Relaxed structures from a DFT study of anatase TiO2 with 2 Sr for Ti and 2 O vacancies in 8 formula units; lowest arrangement found, stress-free

They can include metastable forms, forms that only their symmetry keeps from distorting, and reference structures, such as a clean host or a free molecule. Many lattices were held, and may come from another functional. Learned potentials proposed many of the starting structures, and made any amorphous part.

A crystal, started in the anatase structure (SrTi3O7), relaxed in PBEsol with the lattice free:
{"group": "P-1", "cell": {"a": 5.366, "b": 5.56, "c": 10.785, "alpha": 90.38, "beta": 95.37, "gamma": 94.19}, "sites": [["O", "2i", 0.0571, 0.6595, 0.4239], ["O", "2i", 0.0775, 0.1467, 0.3409], ["O", "2i", 0.2376, 0.1053, 0.9343], ["O", "2i", 0.2699, 0.5529, 0.7624], ["O", "2i", 0.2853, 0.5624, 0.0147], ["O", "2i", 0.4057, 0.8095, 0.2487], ["O", "2i", 0.425, 0.8278, 0.5593], ["Sr", "2i", 0.036, 0.2382, 0.1141], ["Ti", "2i", 0.1374, 0.6416, 0.6105], ["Ti", "2i", 0.3056, 0.9171, 0.3862], ["Ti", "2i", 0.4225, 0.3469, 0.8855]]}

A crystal, started in the anatase structure (SrTi3O7), relaxed in r2SCAN+rVV10 with the lattice free:
{"group": "P-1", "cell": {"a": 5.248, "b": 5.513, "c": 10.85, "alpha": 91.74, "beta": 95.95, "gamma": 93.3}, "sites": [["O", "2i", 0.0485, 0.6598, 0.423], ["O", "2i", 0.0492, 0.1407, 0.3439], ["O", "2i", 0.2372, 0.1001, 0.9329], ["O", "2i", 0.2798, 0.5662, 0.0118], ["O", "2i", 0.2975, 0.5562, 0.7623], ["O", "2i", 0.392, 0.8299, 0.2447], ["O", "2i", 0.4505, 0.8092, 0.5508], ["Sr", "2i", 0.0545, 0.2365, 0.1207], ["Ti", "2i", 0.1623, 0.6339, 0.6096], ["Ti", "2i", 0.2945, 0.9187, 0.3868], ["Ti", "2i", 0.427, 0.3395, 0.8867]]}

A crystal, started in the anatase structure (SrTi3O7), relaxed in LDA with the lattice free:
{"group": "P-1", "cell": {"a": 5.276, "b": 5.474, "c": 10.724, "alpha": 90.72, "beta": 95.4, "gamma": 93.76}, "sites": [["O", "2i", 0.0527, 0.6624, 0.424], ["O", "2i", 0.0687, 0.1464, 0.3414], ["O", "2i", 0.2399, 0.0991, 0.9366], ["O", "2i", 0.2769, 0.5505, 0.763], ["O", "2i", 0.2818, 0.5623, 0.013], ["O", "2i", 0.401, 0.8168, 0.2463], ["O", "2i", 0.4354, 0.8191, 0.5563], ["Sr", "2i", 0.0419, 0.2376, 0.1167], ["Ti", "2i", 0.1466, 0.6368, 0.6103], ["Ti", "2i", 0.3025, 0.9184, 0.3864], ["Ti", "2i", 0.4251, 0.3424, 0.8872]]}
